Relaxed point defects in Y7ScO12 (C2/c)

Each is one defect in a periodic cell, named by the atoms that it adds and removes. Nearby atoms may have rearranged, and its site needn't be the most stable one. Unless it was free, the lattice is the bulk crystal's, which may come from another functional.

Y in place of one O atom (O47Sc4Y29, charge +3), loosely relaxed in r2SCAN:
80
Lattice="-7.4133 0 7.4506 0 -10.5176 0 7.42 0 7.4553" pbc="T T T"
O 0.289 -8.964 1.69
Y 1.657 -2.612 1.673
O 0.058 -4.221 1.938
Y -1.887 -2.972 1.944
O -0.313 -1.361 1.883
O -2.049 -6.567 3.432
O 2.103 -1.443 3.505
Y 0.298 -10.488 3.551
O 1.701 -6.316 3.671
Sc -3.676 -5.182 3.71
Y 3.679 -5.206 3.724
Y -3.666 -0.079 3.732
O -1.67 -9.44 3.785
Y -0.262 -5.265 3.944
O -2.076 -3.81 3.994
O 2.096 -9.221 4.114
Y 5.264 -2.605 5.312
Y -2.058 -7.875 5.381
O 3.899 -6.699 5.449
O -3.965 -9.175 5.464
O -3.45 -1.496 5.457
O -0.062 -0.95 5.493
Y 5.544 -7.984 5.603
Y 1.797 -7.556 5.622
O 0.328 -3.877 5.643
O 3.387 -3.873 5.564
Y -5.511 -2.325 5.57
Y 1.846 -2.236 5.62
O -3.645 -6.217 5.658
O 3.801 -0.926 5.698
O -0.249 -6.703 5.752
Y -1.58 -2.622 5.856
O 1.653 -9.188 7.128
O -5.712 -3.922 7.145
O -1.617 -9.11 7.185
Y 3.955 -5.241 7.247
O 5.744 -3.693 7.234
Y -3.445 -0.025 7.228
O 5.418 -9.335 7.377
Y -7.216 -7.694 7.418
Sc 7.354 -4.84 7.439
O -2.017 -4.23 7.382
O 2.022 -6.301 7.522
Y 0.007 -5.24 7.462
O -5.453 -1.059 7.534
Y 7.306 -0.255 7.462
Sc -0.007 -0.029 7.452
Y 3.398 -10.498 7.674
Y -3.951 -5.275 7.672
O 1.627 -1.428 7.712
O -1.665 -1.34 7.78
O 5.864 -6.525 7.856
Y 1.558 -7.908 9.019
Y -1.812 -8.307 9.25
O 3.664 -4.278 9.223
O 0.251 -3.797 9.191
O -3.719 -9.639 9.252
O -0.315 -6.644 9.282
Y -1.835 -2.958 9.306
O 4.03 -1.361 9.342
O 0.067 -9.588 9.414
O -3.364 -6.645 9.392
O 3.39 -9.075 9.52
Y 5.363 -8.192 9.459
O -3.932 -3.788 9.458
Y 2.105 -2.645 9.549
Y -5.101 -7.966 9.75
O 2.159 -6.624 10.778
O -2.011 -1.36 10.859
Y 0.279 -5.234 10.959
O 1.724 -1.067 11.111
Sc -3.696 -0.097 11.159
O -1.686 -4.243 11.295
O -2.061 -9.153 11.351
Y -0.24 -0.067 11.371
O 2.048 -3.932 11.505
Y 2.073 -7.542 12.693
O 0.065 -6.321 13.056
O 0.337 -9.133 13.205
O -0.234 -1.536 13.165

Y in place of one O atom (O47Sc4Y29, charge +5), loosely relaxed in r2SCAN:
80
Lattice="-7.4133 0 7.4506 0 -10.5176 0 7.42 0 7.4553" pbc="T T T"
O 0.433 -8.921 1.671
Y 1.658 -2.637 1.687
O 0.049 -4.283 1.907
O -0.303 -1.363 1.898
Y -1.89 -2.968 1.957
Y 2.328 -8.07 2.428
O -2.1 -6.553 3.487
O 2.104 -1.453 3.515
Y 0.3 -10.502 3.571
O 1.671 -6.339 3.647
Y 3.658 -5.199 3.696
Y -3.649 -0.105 3.746
O -1.661 -9.419 3.763
Y -0.282 -5.266 3.962
O -2.086 -3.813 4
O 2.143 -9.246 4.177
Y 5.262 -2.597 5.3
Y -2.083 -7.892 5.418
O 3.88 -6.693 5.415
O -3.985 -9.227 5.498
O 3.386 -3.872 5.522
O -3.444 -1.526 5.463
O -0.047 -0.939 5.491
Y 5.435 -8.067 5.573
Y 1.763 -7.543 5.641
O 0.344 -3.875 5.634
Y -5.511 -2.331 5.572
Y 1.858 -2.233 5.629
O 3.837 -0.891 5.709
O -0.278 -6.696 5.771
O -3.773 -6.359 5.767
Y -1.547 -2.602 5.838
O 1.668 -9.185 7.127
O -1.618 -9.136 7.184
Y 3.926 -5.218 7.226
O -5.709 -3.939 7.173
O 5.699 -3.632 7.233
Y -3.426 -0.08 7.24
O 5.522 -9.247 7.446
Y -7.335 -7.723 7.421
Sc 7.278 -4.761 7.387
O -1.976 -4.196 7.363
O 2.018 -6.295 7.51
Y 0.03 -5.221 7.46
O -5.454 -1.081 7.543
Y 7.332 -0.288 7.47
Sc -0.001 -0.027 7.456
Y -3.852 -5.152 7.616
Y 3.398 -10.502 7.692
O 1.649 -1.412 7.717
O 5.849 -6.472 7.818
O -1.63 -1.352 7.78
Y 1.53 -7.909 8.989
O -3.73 -9.67 9.241
Y -1.83 -8.299 9.21
O -3.512 -6.667 9.22
O 3.666 -4.282 9.23
O 0.27 -3.802 9.212
O -0.348 -6.63 9.29
Y -1.799 -2.947 9.311
O 4.042 -1.356 9.348
O 0.051 -9.573 9.406
Y 5.29 -8.145 9.505
O -3.893 -3.764 9.454
O 3.359 -9.069 9.554
Y 2.113 -2.625 9.552
O 2.158 -6.603 10.704
O -1.995 -1.37 10.854
Y 0.3 -5.209 10.951
Sc 3.725 -5.149 11.132
O 1.73 -1.058 11.119
Sc -3.682 -0.147 11.147
O -2.087 -9.16 11.304
O -1.674 -4.288 11.323
Y -0.237 -0.077 11.346
O 2.06 -3.924 11.505
Y 2.056 -7.638 12.511
O 0.272 -9.07 13.174
O -0.23 -1.529 13.165
O 0.392 -6.238 13.288

Y in place of one O atom (O47Sc4Y29, charge -1, atomic moments summing to 1.5 μB), loosely relaxed in r2SCAN:
80
Lattice="-7.4133 0 7.4506 0 -10.5176 0 7.42 0 7.4553" pbc="T T T"
Y -0.024 -0.113 0.032
Y 1.657 -2.615 1.673
O 0.213 -8.962 1.811
Y -1.891 -2.939 1.92
O -0.312 -1.339 1.883
O 0.053 -4.148 1.985
O -2.034 -6.562 3.414
Y 0.264 -10.477 3.55
O 2.082 -1.457 3.514
O 1.737 -6.307 3.721
Y 3.717 -5.232 3.739
O -1.712 -9.452 3.789
Y -0.249 -5.277 3.905
O -2.081 -3.794 3.978
O 2.073 -9.244 4.14
Y 5.298 -2.591 5.33
O -3.919 -9.176 5.433
Y -2.083 -7.864 5.365
O -3.484 -1.475 5.44
O 3.937 -6.709 5.456
O 3.387 -3.879 5.549
O -0.092 -0.974 5.482
Y 1.844 -7.562 5.641
O -3.661 -6.208 5.606
O 0.313 -3.875 5.605
Y -5.536 -2.333 5.581
Y 1.839 -2.253 5.606
O -0.231 -6.722 5.72
O 3.784 -0.982 5.71
Y -1.62 -2.619 5.839
O 1.636 -9.21 7.136
Y -3.496 -10.452 7.231
O -1.632 -9.074 7.194
O -5.659 -3.921 7.164
O 5.688 -3.675 7.245
Y 3.979 -5.258 7.267
O 5.436 -9.376 7.383
Y 0.027 -5.252 7.428
Sc 7.367 -4.865 7.44
O -2.022 -4.24 7.361
Sc -0.053 -0.023 7.446
Y -7.068 -7.599 7.531
O 2.035 -6.309 7.521
O -5.412 -1.088 7.548
Y 3.423 -10.497 7.646
Y -3.975 -5.336 7.648
O 1.612 -1.452 7.693
O 5.805 -6.508 7.837
O -1.716 -1.344 7.759
Y 1.524 -7.977 9.097
O -0.318 -6.652 9.101
O 3.649 -4.246 9.216
O 0.237 -3.815 9.168
O -3.674 -9.678 9.312
O -0.016 -9.706 9.341
Y -1.838 -2.953 9.301
O 3.996 -1.351 9.334
O 3.431 -9.074 9.431
Y -1.793 -8.304 9.371
Y 5.399 -8.191 9.406
O -3.352 -6.662 9.423
O -3.92 -3.802 9.469
Y 2.082 -2.662 9.549
Y -5.096 -7.987 9.744
O 2.204 -6.541 10.686
Y 0.248 -5.331 10.938
O -2.001 -1.377 10.861
O 1.686 -1.129 11.101
Sc 3.711 -5.198 11.169
Sc -3.665 -0.101 11.187
Y 3.661 -0.023 11.161
O -1.66 -4.224 11.296
Y -0.179 -10.469 11.425
O -2.143 -9.225 11.471
O 2.016 -3.936 11.515
Y 1.992 -7.673 12.572
Y -1.698 -7.88 13.045
O 0.176 -6.235 13.138
O 0.325 -9.116 13.237
O -0.222 -1.493 13.2

Y in place of one O atom (O47Sc4Y29, charge -3), loosely relaxed in r2SCAN:
80
Lattice="-7.4133 0 7.4506 0 -10.5176 0 7.42 0 7.4553" pbc="T T T"
O 0.267 -9.154 1.638
Y 1.579 -2.738 1.775
O -0.236 -1.384 1.793
O 0.137 -4.504 1.885
Y 2.013 -7.864 2.128
Y -1.839 -5.349 2.118
O 2.177 -1.262 3.319
Y 0.299 -10.516 3.466
O 1.844 -6.359 3.749
O -1.713 -9.527 3.8
Y -3.755 -0.012 3.774
O 2.014 -9.152 4.035
Sc -3.953 -5.312 3.975
O -2.037 -4.264 4.143
Y 0.181 -5.068 4.177
Y -2.016 -7.867 5.3
Y 1.836 -2.229 5.416
O -3.435 -1.54 5.433
O 3.95 -6.711 5.463
O 3.404 -3.817 5.549
Y 5.255 -2.473 5.451
O -0.031 -0.898 5.494
O 3.663 -0.821 5.548
O -4.009 -9.173 5.565
Y -5.577 -7.612 5.636
Y 1.86 -7.626 5.628
Y -5.56 -2.301 5.616
O -3.631 -6.33 5.732
Y 5.785 -7.879 5.818
O -0.201 -6.716 5.824
Y -1.549 -2.655 5.805
O 0.384 -3.81 6.033
Y 3.853 -5.242 7.114
O -5.703 -3.963 7.1
O 5.837 -4.01 7.14
O 1.681 -9.193 7.151
O -1.606 -9.079 7.173
Y -3.429 -0.038 7.241
O 5.361 -9.402 7.313
O -2.03 -4.213 7.381
Y 7.348 -0.083 7.405
Sc 0.066 -0.013 7.446
O -5.398 -1.062 7.497
O 1.979 -6.316 7.55
Y -0.054 -5.293 7.552
O -5.764 -6.722 7.668
Y -3.95 -5.259 7.685
O 1.605 -1.433 7.738
Y 3.487 -0.105 7.653
O 5.712 -6.611 7.802
O -1.647 -1.339 7.754
Y 5.499 -2.601 8.865
Y 1.687 -7.891 9.125
O -3.79 -9.486 9.16
O 3.629 -4.237 9.191
O 0.197 -3.797 9.23
Y 5.536 -8.398 9.325
Y -1.86 -8.268 9.282
O -0.324 -6.659 9.335
Y -1.85 -2.902 9.33
O 0.077 -9.543 9.408
O -3.397 -6.615 9.359
O -3.883 -3.764 9.397
O 3.413 -9.191 9.478
O 3.922 -1.376 9.528
Y 2.068 -2.65 9.568
O -2.046 -1.274 10.837
Y 0.173 -5.245 11.006
Sc -3.727 -10.454 11.127
O 1.916 -6.732 11.068
O 1.676 -1.051 11.124
Y -3.718 -5.163 11.161
O -1.716 -4.143 11.297
O -2.068 -9.021 11.386
Y -0.28 -0.007 11.361
O 1.903 -3.911 11.518
O -0.083 -6.271 12.966
O 0.284 -9.174 13.063
O -0.193 -1.507 13.096
Sc 0.126 -5.268 14.77

Y in place of one O atom (O47Sc4Y29, charge +2, atomic moments summing to 0.7 μB), relaxed in r2SCAN:
80
Lattice="-7.4133 0 7.4506 0 -10.5176 0 7.42 0 7.4553" pbc="T T T"
O 0.282 -8.964 1.747
Y 1.65 -2.612 1.664
Y -1.888 -2.971 1.927
O -0.319 -1.345 1.87
O 0.054 -4.19 1.961
O -2.047 -6.562 3.422
Y 0.301 -10.485 3.548
O 2.101 -1.444 3.506
O 1.708 -6.31 3.684
Sc -3.684 -5.189 3.713
Y 3.677 -5.205 3.729
Y -3.659 -0.082 3.719
O -1.671 -9.443 3.775
Y -0.258 -5.264 3.931
O -2.081 -3.804 3.99
O 2.099 -9.226 4.124
Y 5.268 -2.615 5.323
O -3.94 -9.187 5.425
Y -2.06 -7.874 5.366
O 3.905 -6.699 5.442
O -3.457 -1.492 5.457
O -0.07 -0.95 5.495
Y 1.813 -7.553 5.619
O -3.639 -6.212 5.644
O 0.32 -3.876 5.643
O 3.376 -3.869 5.552
Y -5.519 -2.328 5.577
Y 1.841 -2.237 5.615
O -0.245 -6.709 5.746
O 3.798 -0.941 5.708
Y -1.591 -2.623 5.856
O 1.648 -9.188 7.13
O -5.7 -3.926 7.146
Y -3.466 -10.51 7.225
O -1.617 -9.099 7.187
O 5.701 -3.691 7.238
Y 3.966 -5.24 7.253
O 5.431 -9.346 7.376
O -2.014 -4.229 7.382
Y -7.175 -7.728 7.477
O 2.017 -6.305 7.523
Y 0.005 -5.244 7.458
Sc 7.356 -4.88 7.456
O -5.448 -1.057 7.53
Y 7.316 -0.223 7.452
Sc -0.018 -0.027 7.453
Y 3.398 -10.495 7.667
Y -3.96 -5.287 7.666
O 1.62 -1.426 7.709
O 5.805 -6.525 7.822
O -1.678 -1.334 7.781
Y 1.562 -7.906 9.025
O 3.651 -4.274 9.229
O 0.246 -3.798 9.185
O -3.694 -9.66 9.277
Y -1.81 -8.312 9.268
O -0.314 -6.649 9.274
Y -1.843 -2.958 9.308
O 4.023 -1.362 9.33
O 0.067 -9.591 9.413
Y 5.369 -8.182 9.436
O -3.347 -6.642 9.412
O 3.396 -9.075 9.507
O -3.937 -3.786 9.461
Y 2.098 -2.644 9.549
Y -5.079 -7.968 9.752
O 2.158 -6.616 10.77
O -2.011 -1.36 10.866
Y 0.281 -5.247 10.966
O 1.724 -1.069 11.11
Sc -3.683 -0.086 11.176
O -1.685 -4.241 11.293
O -2.06 -9.14 11.38
Y -0.238 -0.059 11.383
O 2.04 -3.93 11.507
Y 2.074 -7.585 12.694
O 0.048 -6.352 13.024
Y -1.813 -7.93 13.074
O 0.347 -9.141 13.155
O -0.235 -1.531 13.173

Y in place of one O atom (O47Sc4Y29, charge +4, atomic moments summing to 0.6 μB), loosely relaxed in r2SCAN:
80
Lattice="-7.4133 0 7.4506 0 -10.5176 0 7.42 0 7.4553" pbc="T T T"
O 0.328 -8.955 1.695
Y 1.648 -2.626 1.681
O 0.044 -4.257 1.916
O -0.311 -1.364 1.891
Y -1.89 -2.966 1.957
Y 2.31 -8.015 2.343
O -2.068 -6.563 3.454
O 2.109 -1.445 3.506
Y 0.299 -10.502 3.562
O 1.69 -6.327 3.654
Y 3.67 -5.199 3.717
Y -3.658 -0.087 3.736
O -1.664 -9.434 3.78
Y -0.269 -5.263 3.954
O -2.084 -3.816 3.998
O 2.111 -9.225 4.129
Y 5.261 -2.6 5.299
Y -2.068 -7.886 5.394
O 3.9 -6.694 5.438
O -3.973 -9.194 5.482
O -3.452 -1.509 5.457
O -0.058 -0.947 5.497
Y 5.54 -7.98 5.593
Y 1.792 -7.55 5.628
O 0.331 -3.877 5.643
O 3.385 -3.872 5.555
Y -5.516 -2.335 5.574
Y 1.847 -2.234 5.618
O -3.712 -6.267 5.694
O 3.812 -0.917 5.701
O -0.258 -6.706 5.753
Y -1.569 -2.614 5.846
O 1.655 -9.187 7.123
O -1.62 -9.12 7.187
Y 3.935 -5.233 7.242
O -5.718 -3.958 7.154
O 5.716 -3.658 7.233
Y -3.434 -0.054 7.233
O 5.458 -9.289 7.393
Y -7.223 -7.693 7.436
Sc 7.291 -4.797 7.408
O -2.006 -4.22 7.373
O 2.018 -6.298 7.514
Y 0.013 -5.241 7.458
O -5.452 -1.078 7.54
Y 7.317 -0.265 7.469
Sc -0.004 -0.031 7.456
Y 3.403 -10.489 7.676
Y -3.895 -5.225 7.664
O 1.638 -1.419 7.711
O 5.888 -6.497 7.847
O -1.652 -1.35 7.78
Y 1.547 -7.912 8.999
O -3.722 -9.647 9.246
Y -1.812 -8.308 9.24
O 3.664 -4.275 9.227
O 0.256 -3.797 9.191
O -3.413 -6.656 9.338
O -0.327 -6.64 9.283
Y -1.824 -2.957 9.312
O 4.034 -1.356 9.342
O 0.066 -9.585 9.417
O 3.379 -9.07 9.534
Y 5.34 -8.179 9.475
O -3.923 -3.779 9.456
Y 2.103 -2.632 9.552
O 2.158 -6.62 10.734
O -2.006 -1.358 10.854
Y 0.286 -5.222 10.952
O 1.728 -1.063 11.122
Sc 3.735 -5.173 11.156
Sc -3.689 -0.107 11.162
O -2.061 -9.145 11.349
O -1.683 -4.261 11.304
Y -0.239 -0.075 11.367
O 2.053 -3.932 11.503
Y 2.069 -7.58 12.59
O 0.166 -6.296 13.117
O 0.334 -9.107 13.225
O -0.236 -1.534 13.17

Y in place of one O atom (O47Sc4Y29, charge -2, atomic moments summing to 0.5 μB), loosely relaxed in r2SCAN:
80
Lattice="-7.4133 0 7.4506 0 -10.5176 0 7.42 0 7.4553" pbc="T T T"
O 0.254 -9.03 1.755
Y -1.906 -2.928 1.941
O -0.323 -1.331 1.887
O 0.047 -4.082 2.001
O -2.048 -6.56 3.419
O 2.077 -1.452 3.52
Y 0.268 -10.476 3.553
O -1.699 -9.428 3.774
O 1.786 -6.285 3.781
Y -0.224 -5.299 3.858
O -2.083 -3.803 3.977
O 2.053 -9.234 4.144
O -3.886 -9.177 5.445
Y -2.083 -7.85 5.376
O -3.49 -1.467 5.432
O 3.941 -6.717 5.505
O 3.402 -3.878 5.542
O -0.098 -0.984 5.475
O -3.661 -6.198 5.608
O 0.31 -3.876 5.585
Y -5.533 -2.346 5.576
Y 1.837 -2.263 5.601
Y 1.855 -7.56 5.663
O -0.222 -6.726 5.699
O 3.783 -0.987 5.713
Y -1.63 -2.628 5.827
O 1.628 -9.218 7.14
Y -3.489 -10.442 7.239
O -1.621 -9.076 7.193
O -5.67 -3.906 7.178
Y 3.977 -5.243 7.273
O 5.688 -3.643 7.262
O 5.451 -9.368 7.374
Y 0.027 -5.258 7.409
O -2.029 -4.24 7.351
Sc -0.067 -0.022 7.438
Y -7.13 -7.632 7.537
O 2.04 -6.298 7.529
Sc 7.38 -4.854 7.49
O -5.425 -1.075 7.548
Y 7.341 -0.166 7.477
Y 3.418 -10.484 7.636
Y -4.002 -5.354 7.641
O 1.61 -1.462 7.685
O -1.722 -1.353 7.748
O 5.794 -6.47 7.846
O -0.324 -6.66 9.038
Y 1.507 -7.997 9.13
Y -5.736 -2.607 9.133
O 3.646 -4.235 9.223
O 0.233 -3.831 9.153
O -3.683 -9.675 9.315
O -0.033 -9.737 9.328
Y -1.836 -2.958 9.298
O 3.979 -1.34 9.325
O 3.457 -9.054 9.397
Y -1.793 -8.278 9.415
Y 5.41 -8.177 9.398
O -3.369 -6.658 9.399
O -3.914 -3.805 9.486
Y 2.063 -2.678 9.549
Y -5.106 -7.948 9.758
O 2.211 -6.532 10.668
O -2.02 -1.378 10.848
Y 0.215 -5.388 10.934
O 1.685 -1.159 11.099
Y 3.622 -10.507 11.15
Y -3.623 -5.271 11.196
Sc 3.697 -5.204 11.181
Sc -3.667 -0.094 11.18
O -1.635 -4.187 11.298
Y -0.141 -10.448 11.415
O -2.152 -9.257 11.498
O 2.005 -3.951 11.525
Y 1.987 -7.704 12.565
Y -2.11 -2.586 12.765
Y -1.671 -7.831 12.964
O 0.2 -6.22 13.194
O -0.219 -1.503 13.192
O 0.379 -9.158 13.302

Y in place of one O atom (O47Sc4Y29, charge -4, atomic moments summing to 1 μB), loosely relaxed in r2SCAN:
80
Lattice="-7.4133 0 7.4506 0 -10.5176 0 7.42 0 7.4553" pbc="T T T"
O 0.272 -9.17 1.632
Y 1.586 -2.737 1.771
O -0.235 -1.383 1.801
O 0.124 -4.442 1.885
Y 2.002 -7.86 2.132
Y -1.861 -5.389 2.164
O 2.181 -1.262 3.32
Y 0.299 -0.002 3.469
O 1.836 -6.36 3.74
Y 3.664 -5.14 3.737
O -1.72 -9.535 3.787
O 2.016 -9.154 4.035
Y 0.162 -5.032 4.145
O -2.036 -4.23 4.178
Y -2.024 -7.854 5.282
Y 1.842 -2.246 5.416
O -3.44 -1.532 5.438
O 3.94 -6.731 5.454
Y 5.256 -2.487 5.473
O -0.026 -0.889 5.501
O 3.664 -0.829 5.547
O -4.011 -9.17 5.562
Y -5.578 -7.597 5.627
Y 1.847 -7.612 5.618
O 3.419 -3.823 5.601
Y -5.56 -2.316 5.621
O -3.634 -6.325 5.722
O -0.219 -6.699 5.811
Y -1.549 -2.655 5.801
O 0.379 -3.797 6.029
O 1.685 -9.19 7.14
O -5.689 -3.968 7.106
O -1.606 -9.075 7.168
Y 3.897 -5.311 7.168
O 5.836 -4.012 7.153
Y -3.43 -0.032 7.238
O 5.357 -9.407 7.299
Sc -7.321 -5.305 7.369
O -2.029 -4.205 7.383
Y 7.339 -0.091 7.404
Sc 0.071 -0.006 7.447
O 1.96 -6.31 7.53
Y -0.051 -5.284 7.541
O -5.399 -1.063 7.497
O -5.755 -6.729 7.672
O 5.776 -6.636 7.739
Y -3.948 -5.26 7.681
O 1.604 -1.428 7.74
Y 3.492 -0.113 7.653
O -1.65 -1.331 7.762
Y 5.51 -2.626 8.887
Y 1.716 -7.871 9.118
O -3.787 -9.489 9.159
O 3.635 -4.208 9.229
O 0.194 -3.792 9.227
Y 5.529 -8.393 9.307
Y -1.858 -8.262 9.277
O -0.328 -6.652 9.319
Y -1.85 -2.903 9.334
O 0.082 -9.54 9.409
O -3.398 -6.611 9.366
O -3.875 -3.76 9.392
O 3.403 -9.213 9.473
O 3.931 -1.378 9.529
Y 2.072 -2.651 9.569
O -2.043 -1.277 10.843
Y 0.168 -5.248 11.007
Sc -3.724 -10.454 11.128
O 1.889 -6.748 11.06
O 1.677 -1.054 11.124
Y 3.663 -0.012 11.228
O -1.723 -4.141 11.298
O -2.064 -9.027 11.375
Sc 3.473 -5.3 11.384
Y -0.277 -0.009 11.358
O 1.888 -3.911 11.515
O -0.076 -6.267 12.951
O 0.293 -9.18 13.058
O -0.188 -1.515 13.092
Y -1.617 -7.872 13.258

Sc in place of one O atom (O47Sc5Y28, charge +1, atomic moments summing to 1.3 μB), loosely relaxed in r2SCAN:
80
Lattice="-7.4133 0 7.4506 0 -10.5176 0 7.42 0 7.4553" pbc="T T T"
Sc -0.011 -4.915 0.026
O 0.269 -8.903 1.64
Y -1.859 -2.957 1.919
O -0.298 -1.324 1.883
O 0.087 -4.163 1.979
O -2.024 -6.551 3.407
Y 0.314 -10.465 3.539
O 2.119 -1.426 3.5
O 1.743 -6.297 3.696
Sc -3.677 -5.188 3.716
Y 3.71 -5.206 3.727
Y -3.651 -0.057 3.709
O -1.649 -9.422 3.759
Y -0.235 -5.262 3.922
O -2.051 -3.791 3.98
O 2.091 -9.203 4.096
O -3.924 -9.187 5.432
Y -2.062 -7.853 5.354
O 3.959 -6.692 5.443
O -3.445 -1.487 5.445
O -0.058 -0.953 5.462
Y 1.855 -7.551 5.629
O -3.639 -6.213 5.632
O 0.344 -3.874 5.633
O 3.412 -3.866 5.556
Y -5.519 -2.307 5.579
Y 1.864 -2.235 5.602
O -0.218 -6.713 5.733
O 3.809 -0.947 5.699
Y -1.575 -2.623 5.84
O 1.651 -9.187 7.13
Y -3.445 -10.505 7.218
O -1.62 -9.083 7.177
O -5.67 -3.912 7.152
O 5.754 -3.709 7.235
Y 4.002 -5.245 7.254
O 5.403 -9.351 7.359
O -1.988 -4.229 7.373
Sc -0.015 -0.019 7.434
Sc -7.158 -7.636 7.48
O 2.056 -6.314 7.537
Y 0.043 -5.252 7.451
O -5.424 -1.045 7.534
Y 7.34 -0.148 7.473
Y -3.941 -5.285 7.644
Y 3.41 -10.482 7.656
O 1.627 -1.435 7.695
O 5.871 -6.555 7.808
O -1.673 -1.34 7.759
Y 1.547 -7.939 9.09
Y -5.739 -2.596 9.113
O -0.313 -6.634 9.215
O 3.678 -4.25 9.215
O 0.272 -3.806 9.187
O 0.023 -9.659 9.347
O -3.699 -9.633 9.262
Y -1.799 -8.309 9.287
Y -1.809 -2.948 9.309
O 4.038 -1.353 9.325
Y 5.406 -8.17 9.396
O -3.347 -6.636 9.389
O 3.425 -9.068 9.489
O -3.904 -3.775 9.463
Y 2.113 -2.637 9.551
Y -5.113 -7.931 9.706
O 2.21 -6.543 10.736
O -1.973 -1.342 10.859
Y 0.31 -5.271 10.962
O 1.739 -1.052 11.109
Sc -3.659 -0.064 11.168
O -1.65 -4.241 11.299
Y -0.186 -10.493 11.401
O -2.081 -9.155 11.408
O 2.05 -3.908 11.511
Y 2.02 -7.632 12.658
Y -2.101 -2.595 12.773
Y -1.729 -7.912 13.079
O 0.135 -6.316 13.147
O -0.217 -1.481 13.178
O 0.363 -9.099 13.346

Sc in place of one O atom (O47Sc5Y28, charge +3), loosely relaxed in r2SCAN:
80
Lattice="-7.4133 0 7.4506 0 -10.5176 0 7.42 0 7.4553" pbc="T T T"
O 0.28 -8.883 1.566
O 0.088 -4.213 1.944
Y -1.857 -2.967 1.933
O -0.293 -1.336 1.879
O -2.035 -6.559 3.421
Y 0.317 -10.479 3.549
O 2.124 -1.425 3.497
O 1.722 -6.306 3.658
Sc -3.661 -5.184 3.707
Y 3.699 -5.202 3.721
Y -3.646 -0.063 3.722
O -1.639 -9.428 3.767
Y -0.244 -5.255 3.94
O -2.06 -3.804 3.987
O 2.092 -9.191 4.071
Y 5.292 -2.595 5.321
Y -2.039 -7.868 5.368
O -3.434 -1.488 5.449
O -3.947 -9.168 5.464
O 3.932 -6.689 5.451
O -0.042 -0.939 5.477
Y 5.581 -7.979 5.629
Y 1.826 -7.548 5.61
O 0.346 -3.869 5.639
O 3.411 -3.866 5.568
Y -5.502 -2.309 5.568
Y 1.867 -2.228 5.613
O -0.225 -6.699 5.745
O -3.618 -6.213 5.674
O 3.811 -0.919 5.687
Y -1.56 -2.612 5.846
O 1.665 -9.178 7.12
O -5.686 -3.918 7.141
O -1.601 -9.099 7.183
Y 3.987 -5.237 7.238
O 5.782 -3.724 7.228
Y -3.423 -0.02 7.223
O 5.4 -9.345 7.361
Sc -7.244 -7.676 7.393
O -1.988 -4.213 7.382
O 2.049 -6.295 7.522
Y 0.035 -5.234 7.459
Sc 7.404 -4.882 7.452
O -5.427 -1.052 7.53
Y 7.344 -0.19 7.466
Sc 0.011 -0.015 7.453
Y 3.411 -10.489 7.671
Y -3.914 -5.243 7.668
O 1.637 -1.427 7.708
O 5.951 -6.575 7.842
O -1.643 -1.331 7.775
Y 1.585 -7.899 9.026
Y -5.74 -2.599 9.117
O -3.715 -9.611 9.24
Y -1.803 -8.293 9.25
O 3.689 -4.281 9.22
O 0.274 -3.8 9.198
O -0.298 -6.636 9.282
Y -1.806 -2.946 9.311
O 4.048 -1.361 9.339
O 0.083 -9.578 9.411
Y 5.404 -8.184 9.429
O -3.368 -6.634 9.364
O 3.415 -9.066 9.511
O -3.905 -3.771 9.46
Y 2.126 -2.641 9.55
Y -5.133 -7.936 9.686
O 2.16 -6.631 10.809
O -1.989 -1.343 10.858
Y 0.299 -5.236 10.969
O 1.739 -1.051 11.107
Sc -3.683 -0.071 11.151
O -1.663 -4.236 11.302
O -2.033 -9.137 11.357
Y -0.228 -0.056 11.372
O 2.066 -3.926 11.506
Y 2.081 -7.525 12.753
O 0.089 -6.343 13.111
O -0.22 -1.496 13.169
O 0.353 -9.065 13.299

Sc in place of one O atom (O47Sc5Y28, charge +5), loosely relaxed in r2SCAN:
80
Lattice="-7.4133 0 7.4506 0 -10.5176 0 7.42 0 7.4553" pbc="T T T"
O 0.271 -8.992 1.731
Y 1.639 -2.564 1.685
O -0.211 -1.211 1.798
Y -1.851 -8.383 1.869
O -0.287 -4.078 2.254
O -1.96 -6.385 3.401
O 2.078 -1.379 3.502
Y 0.32 -10.413 3.566
O 1.771 -6.304 3.65
Sc 3.714 -10.493 3.731
Y -3.758 -10.478 3.781
O -1.714 -9.409 3.839
O 2.083 -9.144 4.053
Y 0.029 -5.276 4.166
Y -2.08 -7.882 5.42
O 3.327 -3.848 5.436
O -3.414 -1.553 5.386
O 3.96 -6.714 5.454
O -0.041 -0.862 5.544
O -4.015 -9.142 5.592
Y -5.568 -7.575 5.61
Y 1.879 -7.619 5.613
Y -5.574 -2.304 5.624
Y 1.854 -2.149 5.609
O -3.657 -6.207 5.677
O 0.259 -3.794 5.679
O 3.782 -0.942 5.73
Y 5.782 -7.948 5.813
O -0.205 -6.734 5.767
Y -1.533 -2.446 6.007
Y 3.792 -5.222 7
O -1.615 -9.059 7.222
O 1.649 -9.146 7.163
O -5.824 -3.915 7.194
O 5.73 -3.932 7.235
Y -3.41 0.001 7.268
Y -7.274 -10.41 7.419
O 5.44 -9.498 7.411
O -2.036 -4.147 7.37
Sc 0.021 -10.462 7.51
Y -0.063 -5.25 7.518
O -5.344 -1.081 7.537
O 1.988 -6.249 7.561
Y 3.378 -10.437 7.668
O -5.833 -6.657 7.661
Y -3.976 -5.209 7.684
O 1.63 -1.406 7.749
O 5.725 -6.599 7.848
O -1.636 -1.292 7.822
Y 5.615 -2.479 8.881
Y 1.565 -7.903 9.083
O -3.769 -9.564 9.224
O 0.254 -3.767 9.179
Y -1.854 -8.282 9.331
O -3.384 -6.623 9.309
O -0.337 -6.625 9.275
Sc 5.604 -5.263 9.266
Y -1.863 -2.919 9.342
O 0.068 -9.551 9.446
O 3.916 -4.261 9.438
O 3.964 -1.29 9.388
O 3.445 -9.015 9.502
Y -5.267 -7.904 9.543
O -3.968 -3.775 9.468
Y 2.087 -2.592 9.604
Y 0.203 -5.237 10.919
O -2.056 -1.326 10.876
O 2.042 -6.717 10.963
Y -3.632 -5.273 11.102
O 1.68 -1.084 11.152
Sc 3.42 -5.381 11.324
O -1.692 -4.182 11.261
O -2.094 -9.086 11.445
Y -0.292 -0.031 11.403
O 2.011 -3.964 11.542
Y -2.128 -2.57 12.746
O -0.094 -6.26 12.896
O 0.313 -9.132 13.058
O -0.275 -1.488 13.301
Sc 0.13 -5.291 14.594
